Relaxed structures from a DFT study of a Si dangling bond (backed by two N and one O) near the interface of Si4O5N2 on Si(001)

They can include metastable forms and reference structures, such as a clean host or a free molecule. Learned potentials proposed many of the starting structures, and made any amorphous part.

A reaction's end (ClH7N22O55Si154), relaxed in r2SCAN:
239
Lattice="11.5491 0 0 0 11.5491 0 -0.5436 -0.5228 28.8671" pbc="T T T"
O 10.902 7.273 0.177
O 0.379 11.335 0.294
O 3.288 11.31 0.323
Si 10.284 11.403 0.495
Si 9.289 3.816 0.61
O 5.121 5.997 0.603
Si 4.928 11.225 0.631
Si 2.185 3.533 0.65
Si 4.547 7.509 0.665
Si 5.193 3.257 0.854
Si 9.459 7.43 1.018
Si 2.25 7.574 1.039
Si 1.828 11.336 1.119
Si 9.548 1.764 1.828
O 5.54 8.052 1.84
Si 1.772 5.503 2.022
Si 9.537 9.569 1.959
Si 5.473 1.425 2.149
Si 5.455 5.219 2.05
Si 1.82 1.81 2.232
Si 9.355 5.504 2.248
Si 5.517 9.643 2.289
Si 1.802 9.416 2.389
Si 7.57 1.707 3.272
Si 11.342 1.848 3.418
Si 11.388 5.549 3.432
Si 7.368 5.601 3.429
Si 7.601 9.646 3.387
Si 3.628 5.546 3.508
Si 11.321 9.453 3.516
Si 3.679 1.712 3.632
Si 3.675 9.56 3.743
Si 7.482 3.643 4.736
Si 7.482 7.609 4.706
Si 7.57 -0.076 4.822
Si 11.342 7.494 4.809
Si 11.351 11.442 4.787
Si 3.685 3.676 4.915
Si 11.366 3.696 4.861
Si 3.683 7.505 4.87
Si 3.628 11.441 5.056
Si 9.394 7.535 6.131
Si 9.466 -0.105 6.193
Si 1.734 3.681 6.235
Si 5.63 3.671 6.214
Si 9.401 3.7 6.161
Si 1.722 7.536 6.181
Si 5.625 7.559 6.181
Si 5.646 11.427 6.221
Si 1.655 11.434 6.255
Si 5.638 5.63 7.544
Si 9.408 5.634 7.532
Si 1.699 9.476 7.532
Si 5.606 9.484 7.548
Si 9.436 9.481 7.505
Si 1.715 1.783 7.61
Si 5.616 1.77 7.59
Si 9.444 1.797 7.568
Si 1.736 5.632 7.569
Si 3.672 1.764 8.916
Si 7.527 1.771 8.938
Si 3.689 5.645 8.905
Si 7.524 5.642 8.938
Si 11.345 5.645 8.912
Si 3.639 9.506 8.865
Si 7.529 9.5 8.901
Si 11.348 9.494 8.897
Si 11.356 1.79 8.953
Si 3.68 3.693 10.249
Si 3.656 7.608 10.244
Si -0.18 -0.15 10.302
Si 3.655 -0.156 10.275
Si 7.518 -0.147 10.309
Si -0.181 3.715 10.278
Si 7.515 3.698 10.264
Si -0.178 7.597 10.262
Si 7.527 7.595 10.268
Si 1.764 3.686 11.617
Si 5.594 3.712 11.617
Si 9.433 3.669 11.599
Si 1.744 7.579 11.642
Si 9.459 7.623 11.614
Si 5.581 7.68 11.596
Si 1.759 -0.152 11.674
Si 5.561 -0.14 11.651
Si 9.451 -0.136 11.668
Si 9.476 5.635 12.829
Si 5.537 5.723 12.839
Si 1.738 1.784 13.033
Si 5.563 1.785 12.997
Si 9.446 1.788 13.03
Si 1.757 5.611 12.951
Si 1.805 9.482 13.065
Si 5.616 9.543 13.096
Si 9.446 9.513 13.055
Si 7.516 5.804 14.035
Si -0.215 5.462 14.231
Si 3.696 5.714 14.301
Si -0.185 1.736 14.42
Si 7.488 1.762 14.352
Si 3.664 1.858 14.401
Si -0.155 9.446 14.376
Si 3.716 9.489 14.513
Si 7.559 9.647 14.496
Si 7.333 3.887 15.277
Si -0.129 7.392 15.5
Si 7.533 7.577 15.586
Si 3.617 3.844 15.726
Si -0.182 -0.212 15.784
Si 3.728 -0.05 15.769
Si -0.258 3.64 15.817
Si 3.735 7.512 15.875
Si 7.643 0.023 16.012
Si 9.079 3.886 16.732
Si 5.629 4.468 16.795
Si 9.497 7.109 16.765
Si 5.786 6.823 16.946
Si 1.67 6.929 16.913
Si 1.749 0.2 16.997
H 1.727 1.7 17.009
Si 1.708 4.424 17.032
Si 5.596 0.017 17.221
N 9.301 5.452 17.399
Si 9.69 -0.019 17.455
O 8.323 2.791 17.771
O 5.377 10.123 18.04
O 1.306 7.882 18.213
O 6.055 3.97 18.339
N 5.686 1.356 18.397
N 9.798 7.65 18.404
O 9.487 10.253 18.44
O 10.236 1.146 18.505
O 2.012 3.784 18.518
O 6.305 6.995 18.502
Si 6.923 2.618 18.593
Si 9.722 6.022 18.935
Si 1.858 -0.013 19.335
O 3.412 8.706 19.372
Si 9.423 8.957 19.408
Si 4.454 9.953 19.38
N 3.594 -0.085 19.509
O 11.15 5.455 19.451
Si 4.565 1.331 19.749
Si 1.814 8.416 19.653
N 1.058 1.555 19.855
Si 7.169 7.073 19.876
Si 10.891 1.368 19.994
Si 1.952 3.085 19.982
N 7.849 8.665 20.011
O 7.411 2.319 20.1
N 8.51 5.927 20.118
N 1.209 10.036 20.065
N 3.535 2.583 20.502
O 1.382 7.129 20.646
O 5.468 9.72 20.608
O 7.581 -0.302 20.846
Si 0.472 5.729 20.799
O 10.399 9.064 20.752
O 10.643 0.042 20.876
O 10.162 2.528 20.876
H 6.172 6.856 20.927
O 1.367 4.332 20.952
Si 7.025 9.737 21.034
Si 7.054 1.19 21.233
Si -0.09 10.239 21.191
N 5.365 1.163 21.33
Si 9.041 5.651 21.725
H 3.249 10.426 21.686
O 2.644 0.679 21.972
Si 3.9 1.724 22.027
N 10.781 5.885 22.029
O 8.667 4.163 22.235
Si 9.278 2.672 22.254
Cl 3.299 9.353 22.403
O 7.999 1.677 22.451
O 8.103 6.68 22.559
O 7.209 9.221 22.577
O 0.426 10.421 22.735
H 2.51 0.271 22.841
Si 7.19 7.773 23.314
O 5.617 7.326 23.411
O 3.991 2.019 23.64
O 10.196 2.395 23.551
H 1.493 5.039 23.707
Si 10.971 6.162 23.727
O 10.76 7.749 24.061
Si 0.935 10.863 24.241
H 7.085 4.345 24.35
O 2.449 -0.026 24.422
N 0.864 5.481 24.364
O 9.669 5.521 24.474
O 3.18 7.86 24.481
O 0.009 0.52 24.763
Si 4.708 7.401 24.753
Si 3.584 1.058 24.937
N 7.819 7.717 24.917
Si 10.432 1.653 24.964
N 7.142 4.895 25.197
N 0.866 9.432 25.16
Si 8.393 6.058 25.324
O 4.888 0.251 25.448
O 4.627 5.918 25.422
Si 10.87 8.729 25.351
O 9.771 9.905 25.437
O 9.128 0.907 25.576
Si 2.166 8.437 25.626
N 5.362 8.562 25.838
O 10.896 2.777 26.012
Si 1.336 5.538 26.027
Si 7.043 8.791 26.039
N 7.243 10.513 26.026
O 3.021 1.973 26.134
Si 5.774 5.069 26.209
Si 8.865 11 26.238
O 2.487 4.478 26.448
O 1.763 7.06 26.375
Si 5.915 -0.118 26.671
O 10.838 7.889 26.724
O 2.956 9.38 26.659
N 5.114 3.612 26.826
Si 3.409 3.283 27.045
N -0.022 5.225 27.028
N 8.858 6.126 26.956
Si 4.443 9.067 27.185
O 6.487 1.244 27.335
Si -0.421 3.591 27.376
Si 10.441 6.485 27.442
O 6.298 5.979 27.458
O 7.441 8.347 27.557
O 9.205 11.012 27.829
N 5.09 10.499 27.895
Si 6.085 2.698 27.965
Si 7.622 6.766 27.965
O 0.736 2.803 28.175
O 4.344 7.849 28.222
O 9.917 3.593 28.413
O 7.449 3.395 28.48
H 1.172 7.314 28.565
N 3.192 2.959 28.751

A reaction's end (ClH7N22O55Si154), relaxed in r2SCAN:
239
Lattice="11.5491 0 0 0 11.5491 0 -0.5436 -0.5228 28.8671" pbc="T T T"
O 10.879 7.276 0.17
O 3.278 11.337 0.329
O 0.368 11.363 0.299
Si 10.273 11.428 0.501
Si 9.277 3.845 0.586
O 5.137 6.032 0.607
Si 4.92 11.26 0.629
Si 2.179 3.575 0.684
Si 4.554 7.541 0.658
Si 5.188 3.297 0.853
Si 9.437 7.454 1.008
Si 2.253 7.592 1.021
Si 1.819 11.362 1.121
Si 9.54 1.792 1.823
O 5.538 8.084 1.84
Si 1.771 5.537 2.041
Si 9.533 9.586 1.961
Si 5.469 1.459 2.143
Si 5.46 5.25 2.055
Si 1.817 1.831 2.244
Si 9.353 5.524 2.237
Si 5.515 9.674 2.289
Si 1.798 9.431 2.378
Si 7.566 1.722 3.272
Si 11.334 1.863 3.42
Si 7.373 5.612 3.434
Si 11.38 5.567 3.436
Si 7.599 9.659 3.391
Si 3.632 5.567 3.516
Si 11.32 9.46 3.514
Si 3.68 1.726 3.637
Si 3.669 9.573 3.74
Si 7.482 3.652 4.741
Si 7.486 7.619 4.711
Si 7.571 -0.064 4.825
Si 11.34 7.506 4.817
Si 11.349 11.45 4.787
Si 3.686 3.689 4.919
Si 11.362 3.708 4.864
Si 3.685 7.521 4.877
Si 3.629 11.45 5.057
Si 9.395 7.538 6.141
Si 9.466 -0.105 6.198
Si 1.733 3.685 6.237
Si 5.631 3.673 6.22
Si 9.401 3.702 6.168
Si 1.723 7.539 6.187
Si 5.628 7.562 6.187
Si 5.647 11.427 6.225
Si 1.655 -0.112 6.255
Si 9.41 5.633 7.541
Si 1.701 9.478 7.536
Si 9.437 9.481 7.516
Si 1.716 1.783 7.613
Si 5.62 1.767 7.596
Si 9.447 1.794 7.574
Si 1.738 5.632 7.575
Si 5.641 5.63 7.551
Si 5.611 9.484 7.556
Si 3.674 1.754 8.92
Si 7.531 1.76 8.947
Si 3.692 5.636 8.912
Si 7.526 5.632 8.948
Si 11.349 5.634 8.922
Si 3.642 9.498 8.87
Si 7.533 9.49 8.915
Si 11.353 9.486 8.905
Si 11.36 1.781 8.959
Si -0.173 -0.16 10.311
Si 3.66 -0.168 10.282
Si 7.525 -0.16 10.323
Si -0.175 3.7 10.289
Si 3.685 3.68 10.255
Si 7.52 3.685 10.274
Si -0.172 7.586 10.27
Si 3.658 7.598 10.25
Si 7.531 7.58 10.282
Si 9.439 3.648 11.611
Si 1.772 3.661 11.627
Si 5.597 3.687 11.627
Si 9.467 7.602 11.626
Si 5.58 7.66 11.606
Si 1.766 -0.172 11.684
Si 5.565 -0.161 11.662
Si 9.461 -0.157 11.682
Si 1.75 7.559 11.652
Si 9.493 5.612 12.842
Si 5.537 5.697 12.846
Si 1.752 1.758 13.049
Si 5.568 1.76 13.013
Si 9.452 1.765 13.045
Si 1.766 5.584 12.958
Si 1.808 9.461 13.076
Si 5.619 9.52 13.109
Si 9.456 9.488 13.07
Si 7.522 5.784 14.029
Si -0.195 5.429 14.248
Si 3.699 5.667 14.316
Si -0.174 1.71 14.429
Si 7.493 1.729 14.367
Si 3.677 1.814 14.429
Si -0.146 9.412 14.395
Si 3.717 9.454 14.524
Si 7.565 9.622 14.508
Si 7.351 3.865 15.266
Si -0.101 7.353 15.525
Si 7.546 7.548 15.588
Si -0.188 -0.236 15.792
Si 3.73 -0.099 15.801
Si -0.224 3.604 15.838
Si 3.635 3.799 15.758
Si 3.74 7.468 15.877
Si 7.637 -0.012 16.037
Si 9.104 3.856 16.711
Si 5.657 4.437 16.798
Si 9.51 7.072 16.765
Si 5.792 6.792 16.934
Si 1.698 6.86 16.944
Si 1.739 0.153 17.009
H 1.726 1.653 17.05
Si 1.743 4.342 17.107
Si 5.593 -0.039 17.268
N 9.313 5.415 17.402
Si 9.691 -0.043 17.473
O 8.338 2.736 17.711
O 5.408 10.077 18.121
O 1.364 7.825 18.239
O 6.096 3.942 18.345
N 5.691 1.34 18.404
N 9.811 7.615 18.402
O 9.507 10.215 18.442
O 10.24 1.109 18.543
O 6.287 6.965 18.496
Si 6.956 2.577 18.568
O 2.05 3.667 18.592
Si 9.729 5.99 18.937
Si 1.86 -0.084 19.339
N 3.603 -0.107 19.441
Si 9.424 8.918 19.405
O 11.15 5.417 19.471
O 3.429 8.661 19.516
Si 4.458 9.923 19.455
Si 1.822 8.359 19.69
Si 4.572 1.292 19.763
N 1.056 1.446 19.947
Si 7.16 7.053 19.859
Si 10.882 1.297 20.041
O 7.529 2.281 20.046
N 7.835 8.641 19.988
Si 1.932 2.986 20.072
N 8.502 5.918 20.107
N 1.205 9.971 20.072
N 3.458 2.39 20.648
O 1.384 7.075 20.685
O 5.456 9.697 20.705
O 7.63 -0.339 20.773
Si 0.461 5.679 20.831
O 10.394 9 20.754
O 10.609 -0.03 20.91
O 10.216 2.495 20.922
H 6.162 6.829 20.91
O 1.335 4.263 20.993
Si 7.042 9.723 21.025
Si 7.152 1.159 21.174
Si -0.095 10.173 21.199
N 5.481 1.198 21.276
Si 9.02 5.657 21.719
H 6.497 4.125 22.047
N 10.75 5.864 22.038
Si 4.037 1.55 22.106
O 8.608 4.152 22.16
Cl 3.304 11.135 22.237
Si 9.285 2.687 22.259
O 8.06 1.629 22.421
H 5.306 4.998 22.435
O 5.67 4.113 22.546
O 8.061 6.674 22.547
O 7.282 9.248 22.57
O 0.471 10.329 22.717
Si 7.194 7.807 23.308
O 5.599 7.414 23.366
O 3.823 1.997 23.645
O 10.135 2.548 23.612
Si 10.933 6.16 23.735
H 1.195 4.692 23.782
O 10.752 7.741 24.088
Si 0.899 10.898 24.217
H 6.889 4.501 24.287
N 0.836 5.464 24.329
O 9.605 5.53 24.448
O 3.18 8.104 24.351
O -0.139 0.524 24.564
O 2.304 0.027 24.671
Si 4.663 7.526 24.695
N 7.799 7.756 24.909
Si 3.495 1.063 24.99
Si 10.398 1.698 24.96
N 7.063 4.963 25.175
N 0.807 9.482 25.164
Si 8.343 6.082 25.315
O 4.844 0.286 25.442
O 4.561 6.041 25.38
Si 10.838 8.752 25.364
O 9.726 9.923 25.451
O 9.113 0.963 25.621
Si 2.145 8.521 25.56
N 5.342 8.63 25.822
O 10.981 2.757 26.019
Si 1.314 5.567 25.989
Si 7.025 8.845 26.026
N 7.219 10.57 26.021
O 3.02 2.031 26.184
Si 5.702 5.174 26.185
O 1.753 7.099 26.232
Si 8.842 11.04 26.25
O 2.461 4.528 26.453
Si 5.881 -0.064 26.659
O 10.817 7.913 26.739
O 2.922 9.389 26.666
N 5.077 3.713 26.834
N 8.825 6.148 26.943
N -0.036 5.254 27.015
Si 3.389 3.348 27.068
Si 4.418 9.111 27.177
O 6.442 1.314 27.306
Si -0.413 3.614 27.373
O 6.253 6.069 27.434
Si 10.412 6.501 27.433
O 7.439 8.4 27.541
O 9.184 11.035 27.841
Si 6.057 2.771 27.942
Si 7.596 6.815 27.949
N 5.067 10.545 27.888
O 0.719 2.85 28.221
O 4.344 7.896 28.224
O 9.879 3.598 28.355
O 7.421 3.451 28.482
H 1.179 7.305 28.536
N 3.178 3.022 28.776

A reaction's end (ClH7N22O55Si154), relaxed in r2SCAN:
239
Lattice="11.5491 0 0 0 11.5491 0 -0.5436 -0.5228 28.8671" pbc="T T T"
O 10.907 7.272 0.151
O 0.395 11.328 0.316
O 3.307 11.301 0.338
Si 10.301 11.391 0.532
Si 9.304 3.817 0.59
O 5.156 5.999 0.603
Si 2.213 3.531 0.654
Si 4.573 7.506 0.67
Si 4.947 11.22 0.655
Si 5.211 3.264 0.837
Si 9.467 7.422 1.009
Si 2.274 7.566 1.032
Si 1.848 11.331 1.133
Si 9.56 1.767 1.83
O 5.556 8.049 1.85
Si 1.793 5.499 2.025
Si 9.549 9.553 1.975
Si 5.489 1.437 2.146
Si 5.475 5.215 2.052
Si 1.84 1.81 2.237
Si 9.378 5.496 2.24
Si 5.529 9.637 2.311
Si 1.816 9.404 2.39
Si 7.582 1.708 3.276
Si 11.356 1.849 3.419
Si 11.404 5.543 3.434
Si 7.39 5.594 3.428
Si 7.614 9.635 3.403
Si 3.647 5.544 3.511
Si 11.336 9.438 3.524
Si 3.698 1.712 3.636
Si 3.682 9.548 3.755
Si 7.494 3.639 4.742
Si 7.494 7.598 4.715
Si 7.58 -0.078 4.826
Si 11.353 7.483 4.819
Si 11.36 11.438 4.786
Si 3.695 3.674 4.921
Si 11.376 3.692 4.867
Si 3.691 7.496 4.883
Si 3.637 11.437 5.056
Si 9.404 7.525 6.141
Si 9.475 -0.11 6.196
Si 1.742 3.678 6.242
Si 5.639 3.668 6.22
Si 9.411 3.695 6.168
Si 1.729 7.526 6.193
Si 5.634 7.549 6.19
Si 5.653 11.421 6.224
Si 1.662 11.431 6.256
Si 9.413 5.625 7.544
Si 1.702 9.472 7.535
Si 9.44 9.475 7.51
Si 1.716 1.778 7.614
Si 5.619 1.764 7.595
Si 9.449 1.79 7.573
Si 1.738 5.624 7.582
Si 5.641 5.623 7.556
Si 5.61 9.479 7.552
Si 3.672 1.757 8.92
Si 7.53 1.763 8.942
Si 3.69 5.637 8.917
Si 7.526 5.634 8.949
Si 11.347 5.635 8.927
Si 3.64 9.501 8.868
Si 7.532 9.494 8.905
Si 11.351 9.489 8.902
Si 11.358 1.784 8.959
Si -0.183 -0.156 10.309
Si 3.649 -0.162 10.28
Si 7.516 -0.155 10.315
Si -0.183 3.702 10.293
Si 3.675 3.683 10.259
Si 7.512 3.688 10.273
Si -0.181 7.593 10.269
Si 3.651 7.605 10.251
Si 7.524 7.59 10.275
Si 1.761 3.67 11.633
Si 5.588 3.697 11.624
Si 9.427 3.659 11.611
Si 9.454 7.62 11.622
Si 5.576 7.677 11.601
Si 1.754 -0.157 11.683
Si 5.555 -0.147 11.653
Si 9.447 -0.143 11.676
Si 1.738 7.574 11.651
Si 9.47 5.63 12.834
Si 5.527 5.713 12.834
Si 5.552 1.771 13.008
Si 9.433 1.777 13.044
Si 1.746 5.603 12.955
Si 1.734 1.769 13.057
Si 1.791 9.478 13.075
Si 5.603 9.541 13.103
Si 9.437 9.508 13.066
Si 7.503 5.798 14.03
Si -0.225 5.46 14.239
Si 3.687 5.696 14.295
Si -0.2 1.729 14.434
Si 7.471 1.746 14.367
Si 3.665 1.825 14.429
Si -0.167 9.444 14.393
Si 3.701 9.482 14.519
Si 7.544 9.654 14.502
Si 7.316 3.88 15.269
Si -0.139 7.387 15.516
Si 7.504 7.578 15.571
Si 3.611 3.83 15.724
Si -0.208 -0.213 15.805
Si 3.716 -0.083 15.814
Si -0.271 3.639 15.823
Si 3.716 7.497 15.862
Si 7.613 0.016 16.042
Si 9.058 3.89 16.727
Si 9.462 7.124 16.748
Si 5.617 4.47 16.789
Si 5.76 6.825 16.936
Si 1.668 6.903 16.921
Si 1.721 0.197 17.015
H 1.707 1.695 16.995
Si 1.705 4.388 17.04
Si 5.576 -0.013 17.29
N 9.254 5.467 17.381
Si 9.664 -0.001 17.483
O 8.307 2.795 17.765
O 1.342 7.875 18.217
O 5.41 10.127 18.185
O 6.048 3.99 18.335
N 5.652 1.383 18.386
N 9.725 7.675 18.392
O 10.224 1.146 18.548
O 2.016 3.687 18.492
O 6.252 7.007 18.499
O 9.439 10.274 18.465
Si 6.9 2.625 18.585
Si 9.656 6.048 18.913
Si 1.841 -0.001 19.354
O 11.094 5.51 19.42
Si 9.361 8.971 19.417
N 3.57 -0.065 19.466
O 3.403 8.713 19.506
Si 4.428 9.98 19.5
Si 4.525 1.356 19.746
Si 1.795 8.44 19.659
N 1.036 1.546 19.927
Si 7.107 7.088 19.874
Si 10.866 1.361 20.047
Si 1.942 3.092 20.011
N 7.782 8.679 20.022
N 1.179 10.04 20.049
O 7.395 2.327 20.088
N 8.451 5.939 20.102
N 3.503 2.574 20.541
Si 0.438 5.773 20.748
O 1.321 7.192 20.677
O 10.36 9.059 20.75
O 7.551 -0.295 20.812
O 1.373 4.44 20.825
O 5.385 9.725 20.785
O 10.624 0.032 20.933
O 10.122 2.517 20.921
H 6.127 6.853 20.936
Si 6.984 9.76 21.066
Si 7.007 1.193 21.207
Si -0.104 10.218 21.186
N 5.333 1.14 21.288
Si 8.991 5.649 21.694
O 2.784 0.414 21.994
N 10.742 5.896 21.998
Si 3.874 1.641 22.065
H 1.912 0.801 22.153
O 8.618 4.177 22.23
Si 9.204 2.669 22.274
O 7.924 1.679 22.443
O 8.117 6.7 22.568
O 7.278 9.268 22.604
O 0.512 10.355 22.698
Cl 1.466 2.818 23.239
Si 7.221 7.815 23.315
O 5.638 7.405 23.38
O 10.03 2.424 23.623
O 4.194 1.869 23.651
Si 10.891 6.238 23.662
H 1.693 6.007 23.808
H 1.01 4.51 23.902
O 10.788 7.804 24.017
Si 0.991 10.886 24.192
H 7.08 4.36 24.317
N 0.919 5.527 24.282
O 3.213 8.04 24.358
O 2.478 -0.092 24.502
O 9.699 5.54 24.491
O -0.047 0.467 24.67
Si 4.714 7.486 24.706
Si 3.612 1 24.919
N 7.839 7.735 24.919
Si 10.446 1.641 24.958
N 7.119 4.935 25.148
N 0.874 9.46 25.147
Si 8.382 6.073 25.314
Si 10.895 8.759 25.347
O 4.601 5.991 25.369
O 4.886 0.178 25.501
O 9.771 9.896 25.474
Si 2.206 8.517 25.57
O 9.177 0.918 25.674
N 5.379 8.585 25.842
O 10.975 2.767 25.988
Si 7.063 8.81 26.047
O 3.081 1.955 26.123
Si 1.368 5.551 26.079
N 7.267 10.525 26.054
Si 5.745 5.115 26.16
O 1.827 7.072 26.232
Si 8.886 11.003 26.284
O 2.494 4.47 26.43
Si 5.931 -0.117 26.7
O 10.882 7.848 26.675
O 2.974 9.372 26.681
N 5.122 3.653 26.803
N 8.857 6.117 26.942
Si 3.432 3.261 27.02
N -0.011 5.217 27
Si 4.467 9.074 27.203
O 6.49 1.266 27.337
Si -0.396 3.566 27.363
O 6.291 6.013 27.408
Si 10.437 6.477 27.42
O 7.464 8.348 27.56
Si 6.097 2.733 27.942
N 5.125 10.489 27.934
O 9.209 10.974 27.875
Si 7.621 6.763 27.956
O 0.751 2.804 28.188
O 4.364 7.843 28.225
O 9.922 3.586 28.372
O 7.46 3.427 28.468
H 1.206 7.286 28.544
N 3.209 2.968 28.735

A reaction's end (ClH7N22O55Si154), relaxed in r2SCAN:
239
Lattice="11.5491 0 0 0 11.5491 0 -0.5436 -0.5228 28.8671" pbc="T T T"
O 10.896 7.277 0.17
O 0.381 11.348 0.306
O 3.292 11.322 0.336
Si 10.287 11.413 0.511
Si 9.293 3.837 0.592
O 5.155 6.022 0.606
Si 4.932 11.242 0.647
Si 2.196 3.562 0.663
Si 4.562 7.526 0.665
Si 5.205 3.29 0.846
Si 9.453 7.441 1.009
Si 2.262 7.58 1.025
Si 1.832 11.349 1.127
Si 9.552 1.783 1.825
O 5.547 8.071 1.844
Si 1.778 5.522 2.032
Si 9.54 9.573 1.965
Si 5.481 1.455 2.142
Si 5.471 5.24 2.056
Si 1.829 1.826 2.235
Si 9.36 5.515 2.243
Si 5.521 9.658 2.303
Si 1.807 9.419 2.383
Si 7.576 1.717 3.273
Si 11.347 1.858 3.417
Si 7.381 5.607 3.438
Si 11.39 5.557 3.434
Si 7.608 9.65 3.397
Si 3.639 5.558 3.511
Si 11.328 9.451 3.517
Si 3.69 1.722 3.633
Si 3.675 9.562 3.748
Si 7.49 3.646 4.743
Si 7.492 7.613 4.716
Si 7.579 -0.069 4.825
Si 11.348 7.497 4.816
Si 11.358 11.445 4.785
Si 3.693 3.683 4.918
Si 11.371 3.701 4.864
Si 3.69 7.509 4.879
Si 3.636 11.447 5.055
Si 9.403 7.533 6.142
Si 9.475 -0.108 6.196
Si 1.741 3.681 6.238
Si 5.638 3.669 6.22
Si 9.409 3.698 6.168
Si 1.729 7.532 6.189
Si 5.633 7.556 6.189
Si 5.653 11.424 6.224
Si 1.662 11.434 6.254
Si 9.417 5.628 7.541
Si 1.707 9.475 7.534
Si 9.444 9.478 7.513
Si 1.722 1.78 7.612
Si 5.625 1.764 7.596
Si 9.453 1.791 7.574
Si 1.743 5.627 7.577
Si 5.646 5.626 7.552
Si 5.616 9.481 7.555
Si 3.679 1.753 8.92
Si 7.536 1.759 8.945
Si 3.696 5.634 8.913
Si 7.532 5.63 8.947
Si 11.354 5.633 8.922
Si 3.647 9.498 8.868
Si 7.539 9.489 8.911
Si 11.359 9.486 8.903
Si 11.365 1.78 8.959
Si 3.662 7.599 10.249
Si -0.169 -0.161 10.309
Si 3.662 -0.168 10.281
Si 7.529 -0.16 10.32
Si -0.171 3.699 10.289
Si 3.688 3.679 10.255
Si 7.524 3.684 10.273
Si -0.168 7.586 10.269
Si 7.535 7.581 10.279
Si 9.442 3.65 11.61
Si 1.775 3.662 11.627
Si 5.6 3.689 11.624
Si 9.471 7.604 11.624
Si 5.585 7.663 11.602
Si 1.769 -0.17 11.684
Si 5.569 -0.159 11.658
Si 9.464 -0.155 11.68
Si 1.753 7.561 11.652
Si 9.495 5.614 12.841
Si 5.54 5.701 12.841
Si 1.753 1.761 13.049
Si 5.57 1.762 13.009
Si 9.454 1.768 13.043
Si 1.769 5.588 12.957
Si 1.809 9.464 13.076
Si 5.621 9.524 13.105
Si 9.458 9.491 13.068
Si 7.523 5.79 14.026
Si -0.192 5.435 14.246
Si 3.704 5.673 14.31
Si -0.175 1.715 14.43
Si 7.494 1.734 14.363
Si 3.68 1.818 14.425
Si -0.146 9.417 14.396
Si 3.72 9.457 14.521
Si 7.565 9.628 14.504
Si 7.352 3.871 15.261
Si -0.102 7.357 15.523
Si 7.543 7.555 15.583
Si 3.642 3.805 15.75
Si -0.193 -0.231 15.794
Si 3.731 -0.096 15.796
Si -0.221 3.612 15.838
Si 3.743 7.472 15.874
Si 7.636 -0.005 16.032
Si 9.105 3.869 16.705
Si 5.66 4.443 16.795
Si 9.505 7.085 16.758
Si 5.793 6.798 16.936
Si 1.699 6.868 16.942
Si 1.738 0.16 17
H 1.726 1.659 17.034
Si 1.752 4.346 17.101
Si 5.593 -0.03 17.263
N 9.302 5.429 17.395
Si 9.683 -0.031 17.476
O 8.341 2.748 17.705
O 5.41 10.091 18.123
O 1.364 7.846 18.228
O 6.1 3.95 18.342
N 5.69 1.355 18.39
N 9.796 7.631 18.396
O 9.495 10.231 18.448
O 10.227 1.124 18.548
O 6.283 6.971 18.498
Si 6.96 2.586 18.561
O 2.079 3.651 18.571
Si 9.713 6.006 18.93
Si 1.853 -0.066 19.329
N 3.598 -0.09 19.433
Si 9.411 8.929 19.405
O 11.142 5.446 19.451
O 3.422 8.683 19.512
Si 4.455 9.939 19.455
Si 4.569 1.312 19.746
Si 1.815 8.381 19.68
N 1.049 1.464 19.934
Si 7.148 7.052 19.869
Si 10.878 1.312 20.041
O 7.539 2.269 20.034
N 7.827 8.643 19.992
Si 1.936 3 20.066
N 8.497 5.92 20.107
N 1.195 9.992 20.067
N 3.459 2.399 20.646
O 1.369 7.106 20.676
O 5.45 9.709 20.708
O 7.626 -0.337 20.772
Si 0.455 5.706 20.808
O 10.385 9.016 20.752
O 10.603 -0.012 20.913
O 1.332 4.301 20.932
H 6.155 6.831 20.921
O 10.221 2.505 20.951
Si 7.037 9.726 21.029
Si 7.136 1.159 21.163
Si -0.103 10.189 21.195
N 5.468 1.206 21.26
Si 9.013 5.657 21.719
N 10.753 5.862 22.029
Si 4.01 1.513 22.092
O 8.598 4.163 22.189
Cl 3.28 11.112 22.22
Si 9.242 2.693 22.26
O 8.028 1.63 22.422
O 8.085 6.697 22.548
O 7.292 9.262 22.575
H 0.531 2.77 22.735
O 0.454 10.352 22.723
O 1.428 2.676 23.076
Si 7.207 7.817 23.309
O 5.615 7.44 23.369
O 10.1 2.524 23.616
O 4 1.935 23.653
Si 10.959 6.159 23.724
H 1.315 2.071 23.819
H 1.2 4.649 23.812
O 10.783 7.742 24.085
Si 0.905 10.907 24.217
H 7.037 4.409 24.317
N 0.858 5.464 24.322
O 9.63 5.534 24.446
O 3.197 8.11 24.352
O 2.307 0.079 24.64
O -0.123 0.548 24.59
Si 4.679 7.521 24.691
N 7.816 7.754 24.914
Si 3.558 1.043 24.987
Si 10.367 1.693 24.979
N 7.093 4.961 25.161
N 0.831 9.494 25.165
Si 8.372 6.089 25.311
O 4.583 6.031 25.368
Si 10.863 8.751 25.36
O 9.751 9.924 25.446
O 4.853 0.218 25.479
O 9.097 0.945 25.634
Si 2.166 8.524 25.561
N 5.354 8.612 25.836
O 10.945 2.769 26.022
Si 1.334 5.569 25.977
Si 7.035 8.825 26.039
N 7.234 10.547 26.039
O 3.059 2.036 26.153
Si 5.724 5.163 26.167
O 1.771 7.103 26.23
Si 8.854 11.016 26.262
O 2.482 4.529 26.446
Si 5.903 -0.095 26.69
O 10.838 7.917 26.738
O 2.941 9.395 26.669
N 5.105 3.702 26.82
N 8.851 6.145 26.94
N -0.011 5.256 27.016
Si 3.413 3.347 27.053
Si 4.431 9.095 27.189
O 6.451 1.297 27.313
Si -0.4 3.621 27.376
O 6.278 6.056 27.415
Si 10.436 6.503 27.433
O 7.455 8.383 27.552
O 9.203 11.017 27.849
Si 6.079 2.763 27.939
Si 7.617 6.798 27.949
N 5.091 10.517 27.916
O 0.746 2.837 28.19
O 4.343 7.876 28.227
O 9.919 3.614 28.391
O 7.455 3.433 28.46
H 1.198 7.301 28.537
N 3.199 3.012 28.759
